Relaxed structures from a DFT study of randomly placed Mo atoms on Ta sites in Ta2N (P-3m1); 3.0 per 100 lattice sites, or 5% of the Ta sites

They can include metastable forms, forms that only their symmetry keeps from distorting, and reference structures, such as a clean host or a free molecule. Many lattices were held, and may come from another functional. Learned potentials proposed many of the starting structures, and made any amorphous part.

A periodic cell (6 Mo, 66 N and 126 Ta atoms), relaxed in PBEsol with the lattice free:
198
Lattice="6.1465 -5.3174 9.6101 9.2227 10.6575 0.0016 -7.6943 8.0104 9.6256" pbc="T T T"
Ta 0.008 1.771 1.215
Ta 4.631 4.429 1.215
Ta 7.693 9.768 1.226
Ta 6.174 7.065 1.255
Ta 1.537 0.908 3.582
Ta 4.604 0.905 3.58
Ta 0.002 3.576 3.587
Ta 3.075 3.565 3.585
Ta 6.18 3.602 3.565
Ta 1.538 6.236 3.591
Ta 4.628 6.204 3.565
Mo 7.679 6.245 3.636
Ta 3.082 8.9 3.612
Ta 6.144 8.892 3.609
Ta 9.206 8.887 3.589
Ta 4.611 11.539 3.609
Ta 7.705 11.574 3.562
N 3.069 0.009 4.803
N -1.543 2.671 4.818
N 1.539 2.681 4.808
N 4.629 2.687 4.794
N 7.692 2.678 4.805
N -0.003 5.34 4.819
N 3.081 5.344 4.814
N 6.108 5.325 4.831
N 9.264 5.313 4.824
N 1.535 8.005 4.819
N 4.613 7.959 4.798
N 7.684 8.048 4.828
N 10.763 8.009 4.801
N 3.037 10.69 4.801
N 6.185 10.677 4.797
N 9.213 10.662 4.81
N 4.602 13.316 4.823
Ta 1.534 -0.883 6.026
Ta 4.612 -0.88 6.025
Ta 0.001 1.789 6.034
Ta 3.075 1.778 6.024
Ta 6.15 1.787 6.019
Ta -1.545 4.447 6.041
Ta 1.531 4.449 6.038
Ta 7.689 4.462 6.011
Ta -0.012 7.119 6.034
Ta 3.085 7.126 6.036
Ta 6.15 7.12 6.016
Ta 9.211 7.106 6.009
Ta 12.296 7.111 6.025
Ta 1.546 9.783 6.033
Mo 4.608 9.769 5.991
Ta 3.068 12.417 6.048
Ta 6.133 12.419 6.039
Ta 4.608 15.098 6.04
Ta 4.593 4.433 6.059
Ta 7.663 9.807 6.063
Ta 0.013 8.889 8.349
Ta 3.073 -1.76 8.386
Ta 6.146 -1.755 8.389
Ta 1.538 0.91 8.394
Ta 4.611 0.908 8.384
Ta 7.68 0.907 8.392
Ta -3.077 3.545 8.378
Ta -0.009 3.572 8.395
Ta 3.065 3.572 8.405
Ta 6.149 3.57 8.386
Ta 9.222 3.57 8.396
Ta 12.306 3.555 8.407
Ta -4.609 6.24 8.428
Ta -1.565 6.235 8.424
Ta 1.526 6.232 8.403
Ta 4.607 6.231 8.394
Ta 7.688 6.229 8.389
Ta 10.76 6.23 8.39
Ta 13.829 6.23 8.392
Ta -3.089 8.882 8.407
Ta 3.084 8.914 8.381
Ta 6.134 8.901 8.38
Ta 9.218 8.899 8.392
Ta -1.538 11.57 8.411
Ta 1.514 11.582 8.426
Ta 4.6 11.554 8.396
Ta 7.686 11.558 8.403
Ta -0.007 14.212 8.424
Ta 3.086 14.247 8.387
N 4.61 -2.65 9.61
N 7.706 -2.651 9.601
N 3.074 0.011 9.616
N 6.142 0.017 9.617
N 9.227 0.002 9.611
N -1.545 2.688 9.629
N 1.523 2.681 9.626
N 4.614 2.68 9.618
N 7.684 2.673 9.62
N 10.777 2.655 9.628
N -3.085 5.29 9.616
N -0.013 5.345 9.626
N 3.067 5.349 9.624
N 6.148 5.338 9.618
N 9.222 5.34 9.62
N 12.295 5.337 9.617
N -7.676 8.01 9.624
N -4.663 8.032 9.608
N -1.507 8.039 9.601
N 1.524 8.024 9.616
N 4.595 8.008 9.619
N 7.678 8.005 9.612
N 10.756 8.005 9.615
N -0.021 10.628 9.605
N -3.079 10.66 9.62
N 3.055 10.673 9.624
N 6.14 10.67 9.621
N 9.226 10.672 9.622
N 4.601 13.335 9.631
N -1.578 13.357 9.617
N 1.567 13.359 9.62
N 0.001 15.991 9.643
N 3.052 15.983 9.648
Ta 4.608 -0.882 10.841
Ta 7.69 -0.886 10.823
Ta 3.069 1.788 10.842
Ta 6.145 1.783 10.846
Ta 9.229 1.777 10.84
Ta 7.683 4.447 10.844
Ta 10.761 4.443 10.841
Ta 4.602 4.455 10.847
Ta -6.133 7.118 10.843
Mo -3.077 7.112 10.78
Ta -0.026 7.121 10.849
Ta 3.057 7.124 10.846
Ta 6.136 7.117 10.832
Ta 9.219 7.112 10.845
Ta 12.297 7.113 10.842
Ta -4.609 9.764 10.848
Ta -1.546 9.77 10.84
Ta 1.515 9.79 10.847
Ta 4.598 9.78 10.849
Ta 7.676 9.775 10.835
Ta 10.754 9.779 10.843
Mo -0.008 12.423 10.806
Ta 3.05 12.442 10.846
Ta -0.007 1.786 10.851
Ta -1.555 4.465 10.854
Ta 1.53 4.457 10.852
Ta 6.139 12.442 10.85
Ta 1.503 15.074 10.881
Ta 4.613 15.117 10.858
Ta 3.069 -1.762 13.206
Ta 1.526 0.881 13.186
Ta 4.603 0.912 13.207
Ta 0.007 3.589 13.233
Ta 3.054 3.56 13.199
Ta 6.138 3.584 13.209
Ta 1.534 6.235 13.238
Ta -4.615 6.254 13.195
Ta -1.581 6.272 13.163
Ta 4.6 6.263 13.193
Ta 7.658 6.256 13.18
Ta -0.024 8.92 13.186
Ta 3.061 8.888 13.232
Ta 6.156 8.929 13.19
Ta 9.22 8.892 13.209
Ta 1.509 11.6 13.187
Ta 4.599 11.568 13.211
Ta 7.683 11.576 13.21
Ta 3.047 14.235 13.217
Ta 6.144 14.233 13.216
N 3.068 0.028 14.433
N 1.531 2.646 14.419
N -1.535 2.686 14.436
N 4.59 2.697 14.434
N 3.093 5.334 14.402
N -3.081 5.355 14.429
N -0.051 5.383 14.409
N 6.126 5.356 14.434
N -1.531 8.012 14.435
N 1.493 8.027 14.42
N 4.63 8.024 14.419
N 7.67 8.004 14.439
N 3.05 10.684 14.429
N 6.133 10.677 14.44
N 9.212 10.679 14.438
N 4.598 13.341 14.434
Ta -1.53 4.47 15.643
Mo 1.543 4.472 15.606
Mo 3.053 7.096 15.616
Ta 1.526 9.775 15.649
Ta 0.009 1.807 15.658
Ta 3.05 1.807 15.665
Ta 4.566 4.48 15.659
Ta 0.016 7.109 15.654
Ta 6.111 7.123 15.664
Ta 4.594 9.756 15.656
Ta 7.675 9.779 15.658
Ta 3.088 12.436 15.684
Ta 6.148 12.447 15.657
Ta -0.021 3.603 17.975
Ta 1.552 6.243 17.983
Ta 3.048 8.919 17.989
Ta 7.678 11.567 18.026

A periodic cell (6 Mo, 66 N and 126 Ta atoms), relaxed in PBEsol with the lattice free:
198
Lattice="10.759 7.9763 -0.0167 -4.6277 7.9825 9.6426 7.6794 -7.9862 9.6187" pbc="T T T"
Ta 3.089 1.77 1.224
Ta 4.629 4.422 1.219
Ta 7.697 4.432 1.242
Ta 9.228 7.091 1.2
Ta 3.066 -1.8 3.61
Ta 1.532 0.88 3.591
Ta 4.608 0.879 3.589
Ta 7.686 0.891 3.569
Ta -0.012 3.55 3.591
Ta 3.065 3.546 3.587
Ta 6.137 3.543 3.582
Ta 9.205 3.534 3.571
Ta 4.598 6.21 3.592
Ta 7.668 6.204 3.579
Ta 10.73 6.216 3.551
Ta 9.207 8.868 3.57
N 4.648 -2.647 4.797
N 3.072 -0.008 4.815
N 6.144 -0.011 4.81
N 9.231 -0.002 4.812
N 10.768 2.648 4.814
N 1.531 2.66 4.817
N 4.609 2.651 4.817
N 7.676 2.657 4.81
N -0.011 5.323 4.818
N 3.064 5.329 4.82
N 6.141 5.318 4.81
N 9.223 5.31 4.804
N 12.256 5.324 4.79
N 4.604 7.987 4.815
N 7.677 7.98 4.805
N 10.753 7.971 4.804
N 9.208 10.638 4.805
Ta 6.116 -3.567 6.039
Ta 4.602 -0.912 6.041
Ta 7.689 -0.878 6.042
Ta -0.007 1.772 6.044
Ta 3.068 1.768 6.041
Ta 6.155 1.763 6.045
Ta 9.216 1.77 6.043
Ta 12.334 1.768 6.029
Ta -1.55 4.438 6.047
Ta 1.529 4.435 6.045
Ta 4.607 4.435 6.039
Ta 7.683 4.431 6.031
Ta 10.774 4.432 6.029
Mo 13.843 4.405 5.982
Ta -0.016 7.094 6.049
Ta 6.144 7.094 6.039
Ta 9.219 7.088 6.036
Ta 12.3 7.062 6.025
Ta 7.672 9.753 6.033
Ta 3.068 7.11 6.055
Ta 4.59 9.752 6.059
Ta 13.843 0.856 8.349
Ta 7.687 -4.435 8.395
Ta 3.064 -1.793 8.382
Ta 6.151 -1.761 8.392
Ta 9.209 -1.762 8.385
Ta 12.301 -1.779 8.374
Ta 1.525 0.88 8.401
Ta 4.624 0.875 8.395
Mo 7.679 0.879 8.433
Ta 10.727 0.873 8.385
Ta 16.905 0.879 8.372
Ta -0.011 3.549 8.41
Ta 3.063 3.538 8.408
Ta 6.151 3.521 8.397
Ta 9.196 3.529 8.388
Ta 12.288 3.543 8.373
Ta 15.353 3.527 8.354
Ta -1.548 6.21 8.409
Ta 1.536 6.228 8.404
Ta 4.591 6.196 8.375
Ta 7.666 6.206 8.39
Ta 10.739 6.205 8.387
Ta 0.013 8.863 8.404
Ta 6.097 8.866 8.411
Ta 9.199 8.865 8.391
Ta 4.581 11.487 8.419
Ta 7.686 11.533 8.371
Ta 6.131 14.174 8.405
Mo 3.075 8.872 8.468
N 6.145 -5.318 9.615
N 9.225 -5.328 9.617
N 4.613 -2.671 9.61
N 7.687 -2.657 9.619
N 10.763 -2.659 9.607
N 13.84 -2.686 9.608
N 3.072 -0.016 9.616
N 6.108 -0.028 9.636
N 9.255 -0.029 9.63
N 12.293 -0.001 9.598
N 15.37 -0.01 9.602
N 4.609 2.648 9.625
N 13.823 2.633 9.59
N 1.526 2.65 9.633
N 7.679 2.694 9.636
N 10.754 2.652 9.605
N -0.004 5.327 9.634
N 3.066 5.329 9.631
N 6.138 5.32 9.622
N 9.205 5.308 9.616
N 12.284 5.311 9.606
N 4.637 7.918 9.628
N -4.624 7.984 9.641
N -1.538 7.983 9.638
N 7.658 7.982 9.621
N 10.747 7.985 9.615
N 0.004 10.629 9.637
N 9.201 10.633 9.623
N 3.027 10.694 9.632
N 6.165 10.652 9.612
N 4.589 13.28 9.629
N 7.666 13.286 9.63
N 1.493 7.959 9.652
Ta 7.688 -6.211 10.844
Ta 6.147 -3.551 10.842
Ta 9.228 -3.548 10.845
Ta 7.686 -0.878 10.83
Ta 13.839 -0.893 10.829
Ta 6.154 1.759 10.834
Ta 9.212 1.761 10.822
Ta 12.296 1.764 10.827
Ta 15.368 1.765 10.823
Ta 4.607 4.429 10.85
Ta 10.751 4.425 10.837
Ta 13.828 4.415 10.825
Ta 3.082 7.121 10.84
Ta 9.22 7.094 10.845
Ta 12.282 7.083 10.836
Ta 1.565 9.744 10.849
Mo 4.586 9.738 10.791
Ta 4.584 -0.912 10.871
Ta 10.786 -0.905 10.863
Ta 3.072 1.764 10.852
Ta -1.548 4.425 10.874
Ta 1.534 4.43 10.861
Ta 7.683 4.45 10.88
Ta -3.087 7.087 10.868
Ta -0.027 7.077 10.894
Ta 6.148 7.096 10.883
Ta 7.653 9.753 10.858
Ta 10.748 9.751 10.854
Ta 6.127 12.384 10.858
Ta 6.12 -1.773 13.21
Ta 9.202 -1.776 13.207
Ta 1.513 0.913 13.215
Ta 4.584 0.893 13.221
Ta 7.657 0.879 13.207
Ta 10.737 0.877 13.203
Ta 13.81 0.884 13.199
Ta 6.133 3.547 13.216
Ta 9.194 3.516 13.19
Ta 12.268 3.543 13.204
Ta 15.343 3.545 13.198
Ta 3.066 3.567 13.199
Ta 1.537 6.215 13.201
Ta 4.6 6.211 13.227
Ta 7.674 6.215 13.243
Ta 10.722 6.19 13.197
Ta 13.796 6.21 13.204
Ta 9.203 8.837 13.221
Ta 6.09 8.888 13.18
Ta 7.651 11.539 13.207
Ta -0.041 3.538 13.263
N 4.582 -2.659 14.445
N 6.126 -0.001 14.443
N 9.197 -0.005 14.437
N 1.538 2.682 14.444
N 7.674 2.654 14.448
N 10.74 2.666 14.439
N 13.802 2.654 14.435
N 6.132 5.318 14.449
N 9.209 5.286 14.426
N 12.263 5.33 14.436
N 7.628 8.024 14.425
N 10.763 7.969 14.412
N 9.162 10.614 14.416
N 3.031 0.006 14.452
N 4.58 2.665 14.454
N 3.042 5.321 14.465
Mo 9.215 7.117 15.627
Mo 10.707 9.75 15.626
Ta 4.583 -0.882 15.667
Ta 3.027 1.78 15.681
Ta 6.128 1.775 15.666
Ta 9.217 1.766 15.679
Ta 4.598 4.437 15.678
Ta 7.686 4.449 15.664
Ta 13.805 4.434 15.655
Ta 10.727 4.453 15.67
Ta 6.16 7.1 15.667
Ta 12.234 7.116 15.666
Ta 4.596 0.878 18.032
Ta 6.128 3.54 18.035
Ta 9.196 3.532 17.998
Ta 10.737 6.191 18.013

A periodic cell (6 Mo, 66 N and 126 Ta atoms), relaxed in PBEsol with the lattice free:
198
Lattice="-6.1414 5.3235 9.6222 -10.7605 -7.9846 -4.8139 3.083 -10.6542 9.6235" pbc="T T T"
Ta -10.719 -9.783 -1.243
Ta -12.288 -7.109 -1.232
Ta -9.206 -7.122 -1.237
Ta -7.68 -4.438 -1.231
Ta -4.612 -4.434 -1.225
N -9.249 -10.634 0.017
N -10.746 -8.002 -0.009
N -7.69 -7.956 0.004
N -12.303 -5.334 -0.006
N -9.215 -5.338 -0.007
N -6.15 -5.332 -0.007
N -4.603 -2.653 -0.005
Ta -7.689 -11.539 1.186
Ta -9.207 -8.866 1.229
Ta -6.163 -8.889 1.196
Ta -10.761 -6.21 1.214
Ta -7.678 -6.19 1.249
Ta -4.611 -6.213 1.22
Ta -9.221 -3.551 1.22
Ta -6.147 -3.548 1.22
Ta -3.071 -3.543 1.217
Ta -4.629 -0.891 1.249
Ta -1.538 -0.867 1.197
Ta -7.707 -15.088 3.595
Ta -9.214 -12.438 3.593
Ta -6.132 -12.419 3.553
Ta -10.75 -9.769 3.583
Ta -7.685 -9.773 3.578
Ta -4.608 -9.763 3.583
Ta -12.288 -7.1 3.598
Ta -9.22 -7.107 3.59
Ta -6.147 -7.108 3.58
Ta -3.072 -7.101 3.578
Ta -13.825 -4.434 3.585
Ta -10.759 -4.438 3.584
Ta -7.687 -4.44 3.591
Ta -4.602 -4.444 3.59
Ta -1.503 -4.441 3.578
Ta -9.217 -1.77 3.591
Ta -6.142 -1.795 3.562
Ta -3.063 -1.773 3.583
Ta -4.613 0.899 3.603
N -6.158 -15.975 4.808
N -7.651 -13.303 4.798
N -4.623 -13.32 4.813
N -9.213 -10.662 4.813
N -6.152 -10.658 4.81
N -3.071 -10.649 4.806
N -13.824 -7.974 4.823
N -10.757 -7.989 4.816
N -7.689 -8.001 4.815
N -4.607 -7.989 4.811
N -1.528 -7.981 4.807
N -15.366 -5.313 4.808
N -12.299 -5.328 4.82
N -9.221 -5.325 4.812
N -6.147 -5.329 4.806
N -3.055 -5.325 4.808
N -0.019 -5.342 4.819
N -16.865 -2.678 4.819
N -13.837 -2.652 4.804
N -10.766 -2.664 4.811
N -7.679 -2.652 4.814
N -4.605 -2.651 4.81
N -1.513 -2.664 4.806
N -9.215 0.01 4.812
N -6.136 -0.037 4.798
N -3.07 0 4.813
Ta -7.711 -16.854 6.02
Mo -9.229 -14.171 6.027
Ta -6.173 -14.204 6.041
Ta -7.685 -11.564 6.038
Ta -10.753 -11.545 6.043
Ta -4.608 -11.539 6.036
Ta -1.539 -11.539 6.038
Ta -12.284 -8.885 6.049
Ta -9.232 -8.887 6.048
Ta -6.144 -8.879 6.036
Ta -3.073 -8.878 6.036
Ta 0.008 -8.873 6.038
Ta -10.753 -6.21 6.039
Ta -7.682 -6.215 6.035
Ta -4.612 -6.211 6.033
Ta 1.55 -6.19 6.021
Ta 0.004 -3.574 6.047
Ta -12.299 -3.55 6.046
Ta -9.216 -3.548 6.035
Ta -6.142 -3.547 6.035
Ta -3.069 -3.548 6.031
Ta -13.838 -0.88 6.035
Ta -10.756 -0.883 6.031
Ta -7.666 -0.869 6.037
Ta -4.614 -0.872 6.041
Ta -1.524 -0.894 6.036
Mo -6.139 1.773 5.983
Ta -3.087 1.779 6.039
Ta -13.845 -6.204 6.063
Ta -1.55 -6.224 6.06
Ta -15.342 -3.556 6.057
Ta -10.702 -15.069 8.351
Ta -7.667 -15.093 8.396
Ta -12.287 -12.407 8.396
Ta -9.212 -12.418 8.386
Ta -6.131 -12.428 8.389
Ta -3.062 -12.426 8.393
Ta 0.013 -12.403 8.39
Ta -13.806 -9.755 8.392
Mo -10.747 -9.761 8.447
Ta -7.694 -9.773 8.389
Ta -4.599 -9.767 8.397
Ta -1.501 -9.761 8.391
Mo 1.553 -9.795 8.406
Mo -15.343 -7.077 8.434
Ta -12.297 -7.104 8.388
Ta -9.227 -7.123 8.391
Ta -6.139 -7.102 8.396
Ta -3.059 -7.1 8.401
Ta 0.038 -7.107 8.409
Mo -13.834 -4.464 8.44
Ta -10.772 -4.447 8.391
Ta -7.681 -4.442 8.395
Ta -4.608 -4.435 8.394
Ta -1.542 -4.426 8.381
Ta -12.301 -1.794 8.395
Ta -9.218 -1.777 8.393
Ta -6.14 -1.776 8.396
Ta -3.067 -1.767 8.41
Ta -7.662 0.899 8.384
Ta -4.607 0.897 8.393
Ta -6.142 3.558 8.394
N -10.756 -13.319 9.611
N -7.672 -13.307 9.612
N -4.6 -13.314 9.623
N -12.337 -10.675 9.637
N -9.172 -10.684 9.629
N -6.147 -10.652 9.615
N -0.023 -10.664 9.634
N -3.052 -10.644 9.617
N -13.778 -8.012 9.625
N -7.678 -8 9.614
N -4.601 -7.992 9.621
N -1.516 -7.988 9.62
N 1.545 -7.99 9.622
N -10.763 -7.947 9.626
N -12.25 -5.366 9.627
N -9.225 -5.334 9.612
N -6.138 -5.325 9.623
N -3.062 -5.327 9.624
N -0.023 -5.307 9.61
N -10.755 -2.667 9.615
N -7.68 -2.665 9.618
N -4.606 -2.653 9.631
N -1.532 -2.669 9.628
N -9.206 0.006 9.611
N -6.145 -0.004 9.619
N -7.679 2.67 9.616
Ta -9.21 -14.202 10.841
Ta -10.745 -11.536 10.813
Ta -4.598 -11.536 10.849
Ta -12.254 -8.899 10.848
Ta -9.221 -8.896 10.82
Ta -6.14 -8.879 10.846
Ta 0.03 -8.874 10.832
Ta -7.677 -6.221 10.839
Ta -1.512 -6.219 10.846
Ta -9.22 -3.551 10.842
Ta -6.145 -3.552 10.85
Ta -7.681 -0.886 10.844
Ta -7.652 -11.557 10.87
Ta -3.059 -8.874 10.853
Ta -10.733 -6.21 10.888
Ta -4.601 -6.216 10.852
Ta -3.073 -3.556 10.853
Ta -4.612 -0.874 10.854
Ta -6.143 1.777 10.85
Ta -12.302 -12.42 13.205
Ta -9.217 -12.427 13.205
Ta -10.754 -9.767 13.202
Ta -7.673 -9.763 13.206
Ta -4.582 -9.756 13.228
Ta -9.215 -7.108 13.21
Ta -6.158 -7.089 13.184
Ta -3.06 -7.115 13.237
Ta -7.675 -4.434 13.21
Ta -4.598 -4.444 13.216
Ta -6.123 -1.76 13.213
N -9.211 -10.652 14.431
N -7.661 -7.996 14.439
N -4.634 -7.966 14.422
N -1.472 -7.963 14.412
N -6.14 -5.336 14.439
N -3.051 -5.328 14.438
N -4.589 -2.649 14.429
Ta -9.215 -8.875 15.656
Ta -6.116 -8.873 15.664
Ta -4.596 -6.227 15.662
Ta -1.521 -6.234 15.657
Ta -3.105 -3.572 15.695
